Relaxed structures: R-3m MgB9N(01-15) on I-42d CuGaSe2(103)

1 cell of MgB9N(01-15) on 1 of CuGaSe2(103), with [2-1-10] along [010]; the film is strained by +2.2% and −2.8% in the plane and +0.4% along its normal. The learned potential PET-MAD placed the film on the substrate, for up to three pairs of terminations. DFT then relaxed up to 6 Å on each side of the interface, with the rest of the substrate held and the rest of the film rigid, and the same atoms of each slab alone.

The interface (108 B, 16 Cu, 16 Ga, 12 Mg, 12 N and 32 Se atoms), relaxed in r2SCAN+rVV10:
196
Lattice="5.5943 0 0 -2.7971 10.0444 0 0 0 56" pbc="T T F"
Se -1.743 9.321 6.693
Se -1.509 5.571 7.332
Cu 2.649 0.664 7.404
Cu -0.469 7.651 7.8
Ga -0.432 3.937 8.502
Se 4.246 1.71 8.6
Ga 2.873 9.735 8.804
Se 1.408 7.808 9.233
Cu 3.032 5.923 9.447
Se 1.428 4.074 10.005
Cu 2.714 2.082 10.438
Se 1.384 0.133 10.817
Ga 0.028 8.256 11.163
Se -1.431 6.341 11.544
Ga 0 4.428 11.948
Se 4.196 2.483 12.32
Cu 0 0.574 12.717
Se 1.42 8.691 13.101
Cu 2.797 6.765 13.485
Se 1.399 4.856 13.882
Ga 2.797 2.911 14.254
Se 1.377 0.984 14.638
Ga 0 9.101 15.023
Se -1.399 7.157 15.395
Cu 0 5.248 15.791
Se 4.217 3.321 16.176
Cu 0 1.394 16.56
Se 1.399 9.53 16.956
Ga 2.797 7.585 17.328
Se 1.377 5.658 17.713
Ga 2.797 3.731 18.097
Se 1.399 1.786 18.47
Cu 0 9.921 18.866
Se -1.377 7.995 19.25
Cu 0 6.068 19.634
Se 4.196 4.159 20.031
Ga 0 2.214 20.403
Se 4.174 0.287 20.787
Ga 2.797 8.405 21.172
Se 1.399 6.46 21.544
Cu 2.797 4.551 21.94
Se 1.42 2.624 22.325
Cu 2.797 0.697 22.709
Se -1.399 8.832 23.105
Ga 0 6.888 23.478
Se 4.174 4.961 23.862
Ga 0 3.034 24.246
Se 4.196 1.089 24.619
Cu 2.797 9.225 25.015
Se 1.45 7.267 25.345
Cu 2.761 5.307 25.769
Se 1.386 3.425 26.255
Ga 2.799 1.456 26.556
Se -1.462 9.622 26.925
Ga -0.072 7.689 27.153
Se -1.398 5.699 27.662
Cu 0.027 3.861 28.223
Se 4.207 1.979 28.481
Se 1.368 8.009 29.047
Ga 3.14 6.482 29.659
Se 1.676 0.073 30.112
Cu 4.814 0.167 30.093
Ga 2.678 2.335 30.304
Se 1.094 4.313 30.484
Mg 0.576 7.094 31.364
B 3.454 6.99 31.618
B -0.251 9.396 31.919
B 1.485 9.419 31.966
B 1.925 1.041 32.128
B 4.832 1 32.073
B 3.463 2.061 32.226
B -1.31 8.243 32.496
B 2.544 8.215 32.494
B 0.694 4.217 32.604
N 0.597 1.356 32.721
B 3.39 0.47 32.972
N 3.449 3.318 32.951
B 2.587 6.546 33.029
B -1.275 6.562 33.023
B 0.633 2.677 33.444
B -0.837 3.729 33.497
B 2.144 3.72 33.524
B -0.223 5.397 33.576
B 1.55 5.388 33.608
B -2.152 7.737 33.952
Mg 0.647 8.195 34.224
Mg 0.627 0.065 34.364
B 3.387 0.545 34.657
B -0.247 2.894 34.985
B 1.518 2.886 34.999
B -0.824 4.574 35.075
B 2.116 4.561 35.094
B 0.647 5.605 35.146
B 2.548 1.72 35.604
B 4.303 1.716 35.572
B -2.157 7.785 35.662
N 3.445 4.883 35.784
N 0.639 6.933 35.872
B 0.639 4.036 35.999
B 2.556 0.061 36.098
B 4.306 0.06 36.077
B 3.434 6.212 36.508
B -0.683 7.245 36.58
B 1.959 7.246 36.578
B -1.269 8.931 36.676
B 2.548 8.931 36.675
B 3.436 1.222 37.023
Mg 0.637 1.669 37.284
Mg 3.438 3.625 37.446
B 0.636 4.074 37.703
B -1.271 6.409 38.055
B 2.543 6.41 38.053
B -0.684 8.094 38.152
B 1.958 8.094 38.15
B -2.16 9.128 38.22
B 1.516 5.229 38.649
B 3.436 1.27 38.73
B -0.242 5.23 38.651
N 0.638 0.412 38.939
N 0.637 8.411 38.858
B -0.242 3.592 39.147
B 1.521 3.595 39.145
B 3.435 7.551 39.068
B 1.959 0.729 39.646
B 4.912 0.727 39.648
B 0.637 9.739 39.575
B 2.548 2.413 39.743
B 4.326 2.413 39.744
B 0.638 4.748 40.091
Mg 3.434 5.196 40.352
Mg 0.641 7.152 40.513
B 3.433 7.6 40.771
B -0.254 9.936 41.121
B 1.526 9.936 41.123
B 1.958 1.576 41.218
B 4.91 1.576 41.22
B 3.434 2.611 41.288
B -1.281 8.755 41.717
B 2.556 8.757 41.718
B 0.639 4.797 41.797
N 0.637 1.893 41.926
N 3.435 3.939 42.007
B 3.435 1.033 42.135
B -1.276 7.121 42.213
B 2.555 7.119 42.214
B 0.637 3.221 42.643
B -0.838 4.255 42.713
B 2.114 4.254 42.715
B -0.25 5.94 42.81
B 1.529 5.94 42.812
B -2.159 8.275 43.159
Mg 0.637 8.723 43.42
Mg 0.641 0.634 43.581
B 3.433 1.083 43.838
B -0.254 3.418 44.189
B 1.526 3.418 44.191
B -0.84 5.103 44.286
B 2.113 5.103 44.287
B 0.637 6.137 44.355
B 2.551 2.232 44.765
B 4.316 2.233 44.764
B -2.159 8.314 44.882
N 3.434 5.419 44.979
N 0.637 7.465 45.082
B 0.638 4.553 45.203
B 2.554 0.575 45.254
B 4.318 0.577 45.252
B 3.432 6.741 45.701
B -0.682 7.777 45.787
B 1.957 7.781 45.785
B -1.269 9.46 45.893
B 2.546 9.461 45.891
B 3.435 1.731 46.155
Mg 0.653 2.214 46.547
Mg 3.452 4.077 46.563
B 0.636 4.583 46.93
B -1.267 6.912 47.276
B 2.535 6.915 47.275
B -0.684 8.585 47.396
B 1.955 8.588 47.394
B -2.16 9.632 47.476
B 3.438 1.858 47.798
B -0.236 5.739 47.817
B 1.504 5.746 47.819
N 0.636 9.053 47.956
N 0.637 0.903 48.227
B -2.161 8.061 48.166
B -0.235 4.075 48.379
B 1.51 4.079 48.371
B 3.436 0.288 48.543
B 1.994 1.335 48.703
B 4.874 1.332 48.708
B 2.591 2.927 48.884
B 4.276 2.924 48.891
B 0.635 5.295 49.179
Mg 3.428 5.228 49.344

The strained slab of R-3m MgB9N(01-15) alone (108 B, 12 Mg and 12 N atoms), relaxed in r2SCAN+rVV10:
132
Lattice="5.5943 0 0 -2.7971 10.0444 0 0 0 32" pbc="T T F"
Mg 0.69 6.369 7.058
B 3.392 6.988 7.401
B -0.208 9.384 7.367
B 1.475 9.43 7.416
B 4.879 0.922 7.644
B 1.9 0.795 7.714
B 3.541 2.006 7.996
B -1.233 8.212 7.952
B 2.504 8.261 8.009
B 0.645 4.294 8.142
N 0.633 1.362 8.152
N 3.432 3.296 8.474
B 3.366 0.439 8.558
B -1.269 6.544 8.681
B 2.537 6.549 8.725
B 0.649 2.694 8.922
B -0.822 3.733 9.033
B 2.104 3.723 9.051
B -0.249 5.375 9.237
B 1.522 5.374 9.252
B -2.154 7.834 9.438
Mg 0.602 8.15 9.717
Mg 0.603 0.129 9.935
B 3.412 0.518 10.229
B -0.249 2.842 10.516
B 1.522 2.844 10.526
B -0.842 4.511 10.668
B 2.109 4.514 10.678
B 0.63 5.559 10.77
B 4.311 1.678 11.146
B 2.549 1.68 11.161
B -2.156 7.754 11.216
N 3.433 4.834 11.372
N 0.636 6.903 11.449
B 0.631 3.969 11.566
B 2.556 0.027 11.665
B 4.306 0.025 11.655
B 3.433 6.178 12.075
B -0.684 7.211 12.148
B 1.957 7.213 12.146
B -1.27 8.897 12.244
B 2.546 8.898 12.243
B 3.434 1.188 12.591
Mg 0.635 1.636 12.852
Mg 3.436 3.592 13.013
B 0.634 4.04 13.271
B -1.272 6.376 13.623
B 2.541 6.376 13.621
B -0.685 8.06 13.72
B 1.956 8.06 13.718
B -2.162 9.095 13.788
B -0.243 5.196 14.219
B 1.514 5.195 14.217
B 3.434 1.236 14.297
N 0.636 8.377 14.426
N 0.636 0.379 14.507
B 3.434 7.517 14.636
B -0.244 3.559 14.714
B 1.519 3.561 14.713
B 0.635 9.705 15.143
B 1.957 0.695 15.213
B 4.91 0.693 15.215
B 2.546 2.38 15.31
B 4.324 2.379 15.312
B 0.637 4.715 15.659
Mg 3.432 5.163 15.92
Mg 0.639 7.118 16.081
B 3.431 7.567 16.338
B -0.256 9.903 16.689
B 1.525 9.902 16.691
B 1.956 1.543 16.786
B 4.909 1.542 16.787
B 3.432 2.577 16.855
B -1.283 8.722 17.285
B 2.554 8.723 17.286
B 0.637 4.763 17.365
N 0.636 1.859 17.494
N 3.433 3.905 17.575
B 3.434 1 17.703
B -1.278 7.088 17.781
B 2.553 7.085 17.782
B 0.635 3.188 18.211
B -0.84 4.222 18.281
B 2.113 4.22 18.283
B -0.251 5.907 18.378
B 1.527 5.906 18.38
B -2.16 8.241 18.727
Mg 0.635 8.689 18.988
Mg 0.639 0.601 19.149
B 3.431 1.049 19.406
B -0.256 3.385 19.756
B 1.525 3.385 19.759
B -0.841 5.069 19.854
B 2.112 5.069 19.855
B 0.635 6.104 19.923
B 2.55 2.198 20.333
B 4.314 2.199 20.332
B -2.161 8.28 20.45
N 3.433 5.385 20.547
N 0.635 7.431 20.65
B 2.552 0.541 20.822
B 4.316 0.544 20.82
B 0.636 4.519 20.771
B 3.43 6.708 21.269
B -0.684 7.743 21.355
B 1.955 7.747 21.352
B -1.271 9.426 21.461
B 2.544 9.427 21.459
B 3.433 1.697 21.723
Mg 0.651 2.18 22.114
Mg 3.45 4.043 22.131
B 0.635 4.55 22.498
B -1.269 6.879 22.844
B 2.534 6.881 22.843
B -0.686 8.551 22.964
B 1.954 8.555 22.962
B -2.161 9.599 23.044
B 3.436 1.825 23.366
B -0.238 5.706 23.385
B 1.502 5.712 23.387
N 0.634 9.019 23.524
B -2.163 8.028 23.733
N 0.636 0.87 23.795
B -0.237 4.042 23.946
B 1.508 4.045 23.939
B 3.434 0.254 24.111
B 1.992 1.302 24.271
B 4.872 1.298 24.275
B 2.59 2.893 24.452
B 4.275 2.89 24.459
B 0.633 5.261 24.747
Mg 3.426 5.194 24.912

The interface (108 B, 16 Cu, 16 Ga, 12 Mg, 12 N and 32 Se atoms), relaxed in r2SCAN+rVV10:
196
Lattice="5.5943 0 0 -2.7971 10.0444 0 0 0 56" pbc="T T F"
Se -1.743 9.321 6.722
Cu 2.649 0.664 7.433
Se -1.509 5.571 7.361
Cu -0.469 7.651 7.829
Ga -0.432 3.937 8.531
Se 4.246 1.71 8.629
Ga 2.873 9.735 8.833
Se 1.408 7.808 9.262
Cu 3.032 5.923 9.476
Se 1.428 4.074 10.034
Cu 2.714 2.082 10.467
Se 1.384 0.133 10.846
Ga 0.028 8.256 11.192
Se -1.431 6.341 11.573
Ga 0 4.428 11.977
Se 4.196 2.483 12.349
Cu 0 0.574 12.745
Se 1.42 8.691 13.13
Cu 2.797 6.765 13.514
Se 1.399 4.856 13.91
Ga 2.797 2.911 14.283
Se 1.377 0.984 14.667
Ga 0 9.101 15.051
Se -1.399 7.157 15.424
Cu 0 5.248 15.82
Se 4.217 3.321 16.204
Cu 0 1.394 16.589
Se 1.399 9.53 16.985
Ga 2.797 7.585 17.357
Se 1.377 5.658 17.742
Ga 2.797 3.731 18.126
Se 1.399 1.786 18.498
Cu 0 9.921 18.895
Se -1.377 7.995 19.279
Cu 0 6.068 19.663
Se 4.196 4.159 20.059
Ga 0 2.214 20.432
Se 4.174 0.287 20.816
Ga 2.797 8.405 21.201
Se 1.399 6.46 21.573
Cu 2.797 4.551 21.969
Se 1.42 2.624 22.353
Cu 2.797 0.697 22.738
Se -1.399 8.832 23.134
Ga 0 6.888 23.506
Se 4.174 4.961 23.891
Ga 0 3.034 24.275
Se 4.196 1.089 24.648
Cu 2.797 9.225 25.044
Se 1.392 7.34 25.498
Cu 2.816 5.446 25.802
Se 1.464 3.477 26.097
Ga 2.776 1.493 26.575
Se -1.445 9.628 27.021
Ga 0.023 7.732 27.508
Cu -0.192 3.852 27.727
Se -1.448 5.865 27.754
Se 4.213 1.945 28.444
Cu -0.01 0.046 28.974
Se 1.243 4.388 29.506
Se 1.628 8.064 29.56
Ga 3.094 5.871 29.983
Ga 2.809 2.816 30.304
Se 1.575 0.663 30.668
Mg 4.16 0.193 31.39
B 1.193 7.895 31.603
B -0.727 5.603 32.031
B 3.133 5.637 32.042
B -0.173 3.987 32.103
B 4.004 2.957 32.171
B 2.532 4.011 32.225
B 0.301 6.801 32.49
B 2.076 6.799 32.543
B 1.224 0.777 32.67
N 1.175 3.639 32.731
N 3.998 1.616 32.858
B 3.973 4.5 33.006
B 0.306 8.479 32.986
B 2.082 8.468 32.991
B -0.273 1.293 33.542
B 1.197 2.329 33.471
B 2.685 1.286 33.559
B -0.701 9.65 33.628
B -2.486 9.65 33.602
B 1.179 7.33 33.942
Mg -1.601 7.065 34.02
Mg 1.164 4.973 34.405
B 3.994 4.482 34.683
B 0.314 2.125 35.009
B 2.087 2.126 35.013
B 2.673 0.443 35.11
B 5.319 0.442 35.096
B -1.598 9.444 35.171
B -0.726 3.298 35.604
B 3.119 3.299 35.609
B 1.19 7.285 35.667
N 3.998 0.134 35.804
N -1.603 8.115 35.876
B 1.197 0.978 36.016
B -0.728 4.958 36.105
B 3.12 4.96 36.102
B 1.194 8.846 36.521
B -0.281 7.812 36.591
B 2.672 7.814 36.593
B 0.308 6.127 36.688
B 2.086 6.128 36.69
B 3.993 3.792 37.037
Mg 1.194 3.344 37.298
Mg 3.995 1.389 37.459
B 1.193 0.94 37.716
B 0.303 8.649 38.066
B 2.083 8.649 38.069
B 1.194 5.93 38.233
B -0.282 6.964 38.164
B 2.671 6.965 38.165
B 3.993 3.744 38.743
B -2.482 9.828 38.664
B -0.724 9.83 38.662
N -1.603 6.648 38.871
N 1.195 4.602 38.952
B 1.195 7.507 39.081
B 0.315 1.421 39.16
B 2.078 1.419 39.159
B 3.991 5.319 39.588
B -0.125 4.287 39.661
B 2.516 4.285 39.659
B -0.711 2.601 39.757
B 3.105 2.6 39.756
B 1.196 0.266 40.104
Mg 1.194 9.862 40.365
Mg -1.599 7.906 40.526
B 1.193 7.458 40.784
B -0.714 5.122 41.136
B 3.1 5.122 41.134
B -0.127 3.438 41.233
B 2.515 3.438 41.231
B 3.991 2.403 41.301
B 0.316 6.302 41.732
B 2.073 6.303 41.73
B 1.196 0.217 41.811
N 1.195 3.121 41.939
N 3.992 1.075 42.02
B 3.992 3.981 42.149
B 0.315 7.939 42.228
B 2.078 7.937 42.226
B 2.672 0.76 42.728
B 5.313 0.759 42.726
B 1.194 1.793 42.656
B -2.489 9.118 42.824
B -0.711 9.119 42.825
B 1.196 6.783 43.172
Mg -1.603 6.335 43.433
Mg 1.198 4.38 43.594
B 3.99 3.931 43.852
B 0.303 1.595 44.202
B 2.083 1.595 44.204
B -0.127 9.956 44.3
B 2.515 9.955 44.299
B -1.603 8.921 44.368
B -0.726 2.773 44.771
B 3.111 2.771 44.763
B 1.186 6.737 44.874
N 1.193 9.646 45.001
N -1.601 7.591 45.085
B 1.201 0.466 45.23
B 3.104 4.425 45.249
B -0.732 4.43 45.264
B 1.184 8.312 45.701
B -0.281 7.281 45.799
B 2.666 7.274 45.768
B 0.296 5.592 45.884
B 2.072 5.581 45.863
B 3.978 3.256 46.148
Mg 1.202 2.737 46.588
Mg 3.968 0.648 46.889
B 1.208 0.41 46.969
B 2.666 6.426 47.318
B 0.31 8.126 47.3
B 2.081 8.127 47.26
B -0.265 6.461 47.389
B 1.186 5.415 47.452
B 3.965 3.155 47.791
B -2.497 9.322 47.81
B -0.718 9.289 47.876
N -1.604 6.065 47.99
N 1.178 4.11 48.199
B 1.228 6.963 48.234
B 0.302 0.897 48.456
B 2.056 0.876 48.497
B 3.978 4.73 48.575
B -0.188 3.717 48.688
B 2.541 3.718 48.693
B 4.829 2.098 48.841
B 3.118 2.095 48.863
B -1.643 9.7 49.233
Mg 3.34 7.514 49.376

The strained slab of R-3m MgB9N(01-15) alone (108 B, 12 Mg and 12 N atoms), relaxed in r2SCAN+rVV10:
132
Lattice="5.5943 0 0 -2.7971 10.0444 0 0 0 32" pbc="T T F"
Mg 3.424 0.329 6.978
B -0.439 5.668 7.416
B 1.554 8.044 7.391
B 3.485 5.607 7.456
B 2.908 4.047 7.601
B 0.282 4.24 7.788
B 4.17 3.002 7.952
B 0.622 6.823 7.96
B 2.474 6.814 7.991
B 1.567 0.804 8.178
N 1.534 3.674 8.171
N 4.355 1.66 8.399
B -1.199 4.56 8.593
B 2.516 8.507 8.623
B 0.63 8.527 8.666
B 1.53 2.374 8.966
B 0.096 1.317 9.059
B 3.004 1.348 9.116
B -2.116 9.707 9.205
B -0.357 9.716 9.231
B 1.542 7.289 9.422
Mg -1.241 7.035 9.584
Mg 1.597 4.967 9.932
B -1.224 4.543 10.246
B 0.654 2.2 10.537
B 2.429 2.217 10.555
B 0.081 0.519 10.657
B 3.033 0.532 10.682
B -1.244 9.523 10.755
B -0.371 3.362 11.169
B 3.469 3.38 11.164
B 1.552 7.355 11.21
N 4.356 0.213 11.37
N -1.243 8.187 11.438
B 1.551 1.07 11.568
B -0.363 5.021 11.668
B 3.484 5.032 11.664
B 0.077 7.883 12.146
B 3.03 7.884 12.148
B 1.553 8.917 12.076
B 0.666 6.198 12.243
B 2.444 6.199 12.245
B 4.351 3.863 12.592
Mg 1.553 3.415 12.853
Mg 4.354 1.46 13.014
B 1.552 1.011 13.271
B 0.661 8.72 13.622
B 2.442 8.72 13.624
B 0.076 7.035 13.719
B 3.029 7.035 13.72
B 1.553 6.001 13.788
B -2.123 9.899 14.219
B -0.365 9.9 14.218
B 4.352 3.815 14.298
N -1.244 6.718 14.427
N 1.553 4.672 14.508
B 1.554 7.578 14.636
B 0.673 1.492 14.715
B 2.437 1.49 14.714
B -1.244 5.39 15.144
B 0.233 4.358 15.216
B 2.875 4.356 15.214
B -0.353 2.672 15.313
B 3.463 2.671 15.311
B 1.554 0.336 15.66
Mg 1.553 9.933 15.921
Mg -1.241 7.977 16.082
B 1.552 7.529 16.339
B -0.355 5.193 16.692
B 3.459 5.193 16.689
B 0.232 3.509 16.788
B 2.873 3.508 16.787
B 4.35 2.474 16.856
B 0.674 6.372 17.287
B 2.432 6.374 17.285
B 1.555 0.288 17.366
N 1.553 3.192 17.494
N 4.351 1.146 17.575
B 4.351 4.051 17.704
B 0.673 8.01 17.783
B 2.437 8.008 17.782
B 1.553 1.864 18.212
B 0.077 0.829 18.282
B 3.03 0.831 18.284
B -2.131 9.189 18.379
B -0.353 9.19 18.38
B 1.554 6.854 18.727
Mg -1.244 6.406 18.988
Mg 1.557 4.45 19.149
B 4.349 4.002 19.407
B 0.661 1.666 19.757
B 2.442 1.666 19.759
B -1.245 8.992 19.924
B -2.721 10.026 19.854
B 0.232 10.026 19.856
B -0.368 2.844 20.326
B 3.47 2.842 20.319
B 1.544 6.808 20.429
N -1.242 7.662 20.64
N 1.552 9.716 20.556
B 1.56 0.537 20.785
B -0.373 4.501 20.82
B 3.462 4.496 20.804
B 3.024 7.345 21.324
B 1.543 8.383 21.256
B 0.654 5.663 21.439
B 2.431 5.652 21.418
B 0.078 7.352 21.354
B 4.337 3.327 21.703
Mg 1.56 2.808 22.143
Mg 4.326 0.719 22.444
B 1.567 0.481 22.524
B 2.439 8.198 22.815
B 0.093 6.532 22.944
B 3.024 6.496 22.873
B 0.669 8.197 22.855
B 1.544 5.486 23.007
B 4.324 3.226 23.347
B -2.138 9.392 23.366
B -0.36 9.36 23.431
N -1.246 6.136 23.546
N 1.536 4.181 23.754
B 1.587 7.033 23.79
B 0.66 0.968 24.011
B 2.415 0.947 24.053
B -1.258 4.801 24.13
B 0.171 3.788 24.244
B 2.9 3.789 24.248
B -0.407 2.169 24.396
B 3.477 2.166 24.419
B -1.285 9.771 24.788
Mg -1.895 7.585 24.931

The interface (108 B, 16 Cu, 16 Ga, 12 Mg, 12 N and 32 Se atoms), relaxed in r2SCAN+rVV10:
196
Lattice="5.5943 0 0 -2.7971 10.0444 0 0 0 56" pbc="T T F"
Se 4.053 0.865 6.596
Se 1.378 7.05 7.439
Ga 2.309 9.265 7.687
Se 1.384 3.21 8.348
Ga 2.435 5.297 8.604
Cu 2.961 1.285 8.65
Se -1.388 9.44 9.164
Cu 0.094 7.519 9.435
Se -1.287 5.599 10.009
Ga 0.019 3.526 10.304
Se 4.153 1.66 10.718
Ga 2.824 9.808 11.109
Se 1.391 7.875 11.455
Cu 2.785 5.951 11.843
Se 1.42 4.018 12.256
Cu 2.797 2.091 12.64
Se 1.399 0.182 13.036
Ga 0 8.282 13.409
Se -1.42 6.355 13.793
Ga 0 4.428 14.177
Se 4.196 2.483 14.55
Cu 0 0.574 14.946
Se 1.42 8.691 15.331
Cu 2.797 6.765 15.715
Se 1.399 4.856 16.111
Ga 2.797 2.911 16.483
Se 1.377 0.984 16.868
Ga 0 9.101 17.252
Se -1.399 7.157 17.625
Cu 0 5.248 18.021
Se 4.217 3.321 18.405
Cu 0 1.394 18.789
Se 1.399 9.53 19.186
Ga 2.797 7.585 19.558
Se 1.377 5.658 19.942
Ga 2.797 3.731 20.327
Se 1.399 1.786 20.699
Cu 0 9.921 21.095
Se -1.377 7.995 21.48
Cu 0 6.068 21.864
Se 4.196 4.159 22.26
Ga 0 2.214 22.632
Se 4.174 0.287 23.017
Ga 2.797 8.405 23.401
Se 1.399 6.46 23.774
Cu 2.797 4.551 24.17
Se 1.42 2.624 24.554
Cu 2.797 0.697 24.938
Se -1.399 8.832 25.335
Ga 0.035 6.901 25.788
Se 4.157 4.984 26.106
Ga -0.009 3.073 26.473
Se 4.187 1.106 26.778
Cu 2.608 9.129 27.062
Se 1.415 7.243 27.796
Cu 2.885 5.372 28.109
Se 1.391 3.477 28.458
Ga 2.676 1.425 28.642
Se -1.434 9.479 28.846
Ga 0.259 8.019 29.938
Se -1.251 5.806 29.965
Se 4.279 1.777 30.383
Cu 0.261 3.702 30.619
Cu -2.293 9.001 30.976
Mg 2.702 4.009 31.451
B 3.476 6.352 31.721
B 1.392 8.732 31.876
B 4.819 0.347 32.144
B -0.39 8.806 32.057
B 1.861 0.397 32.184
B 3.252 1.462 32.241
B 2.425 7.536 32.471
B -1.38 7.599 32.629
B 0.528 3.629 32.652
N 0.516 0.753 32.794
N 3.292 2.74 32.986
B 0.585 9.888 32.981
B 2.473 5.909 33.069
B -1.368 5.976 33.189
B 0.495 2.083 33.524
B 1.972 3.078 33.649
B 4.633 3.114 33.593
B -0.347 4.779 33.708
B 1.419 4.757 33.697
B 3.264 7.138 34.014
Mg 0.564 7.311 34.081
Mg -2.295 9.49 34.528
B 0.543 9.938 34.703
B 1.382 2.242 35.083
B -0.384 2.255 35.069
B -0.954 3.933 35.171
B 1.986 3.924 35.189
B 0.523 4.964 35.254
B 2.425 1.061 35.641
B 4.174 1.085 35.662
B 3.278 7.155 35.731
N 3.314 4.243 35.875
N 0.504 6.302 35.95
B 0.511 3.388 36.088
B -0.361 9.455 36.142
B 1.378 9.463 36.158
B 3.298 5.579 36.58
B -0.819 6.612 36.652
B 1.822 6.613 36.651
B -1.405 8.298 36.749
B 2.411 8.298 36.747
B 3.299 0.589 37.096
Mg 0.5 1.037 37.357
Mg 3.301 2.992 37.518
B 0.499 3.441 37.775
B -1.407 5.776 38.128
B 2.406 5.777 38.126
B -0.82 7.461 38.225
B 1.821 7.461 38.223
B -2.297 8.495 38.292
B -0.378 4.597 38.723
B 1.379 4.596 38.722
B 3.3 0.637 38.802
N 0.501 7.778 38.931
N -2.296 9.824 39.012
B 3.299 6.918 39.14
B -0.379 2.959 39.219
B 1.385 2.962 39.218
B 0.501 9.106 39.648
B 1.822 0.096 39.718
B 4.775 0.094 39.72
B 2.411 1.78 39.815
B 4.189 1.78 39.817
B 0.502 4.115 40.164
Mg 3.298 4.563 40.425
Mg 0.504 6.519 40.586
B 3.296 6.967 40.843
B -0.391 9.303 41.194
B 1.39 9.303 41.196
B 1.821 0.943 41.291
B 4.774 0.943 41.292
B 3.298 1.978 41.36
B -1.418 8.122 41.79
B 2.419 8.124 41.791
B 0.503 4.164 41.87
N 0.501 1.26 41.998
N 3.298 3.306 42.079
B 3.299 0.4 42.208
B -1.413 6.488 42.286
B 2.418 6.486 42.287
B 0.501 2.588 42.716
B -0.975 3.622 42.786
B 1.978 3.621 42.788
B -0.386 5.307 42.883
B 1.392 5.307 42.885
B 3.299 7.642 43.231
Mg 0.5 8.09 43.492
Mg 0.504 0.001 43.654
B 3.296 0.45 43.911
B -0.391 2.785 44.261
B 1.39 2.785 44.264
B -0.976 4.47 44.358
B 1.977 4.47 44.36
B 0.5 5.504 44.428
B 2.417 1.61 44.823
B 4.174 1.608 44.83
B 3.289 7.688 44.933
N 3.297 4.78 45.06
N 0.503 6.834 45.144
B 0.507 3.915 45.29
B -0.387 10 45.308
B 1.372 9.995 45.324
B 3.288 6.114 45.761
B -0.825 7.151 45.828
B 1.823 7.144 45.858
B -1.419 8.845 45.922
B 2.399 8.833 45.943
B 3.285 1.125 46.208
Mg 0.508 1.644 46.648
Mg 3.274 3.733 46.948
B 0.515 3.97 47.028
B -1.41 6.298 47.319
B 2.414 6.299 47.359
B -0.825 8 47.377
B 1.838 7.964 47.448
B -2.305 9.01 47.511
B 3.272 1.226 47.851
B -0.393 5.104 47.87
B 1.385 5.136 47.935
N 0.499 8.36 48.05
N 0.484 0.271 48.258
B 3.332 7.463 48.294
B -0.392 3.484 48.515
B 1.363 3.505 48.557
B 0.487 9.695 48.635
B 4.713 0.664 48.748
B 1.848 0.663 48.752
B 2.424 2.286 48.923
B 4.135 2.283 48.9
B 0.46 4.725 49.292
Mg -0.151 6.911 49.435
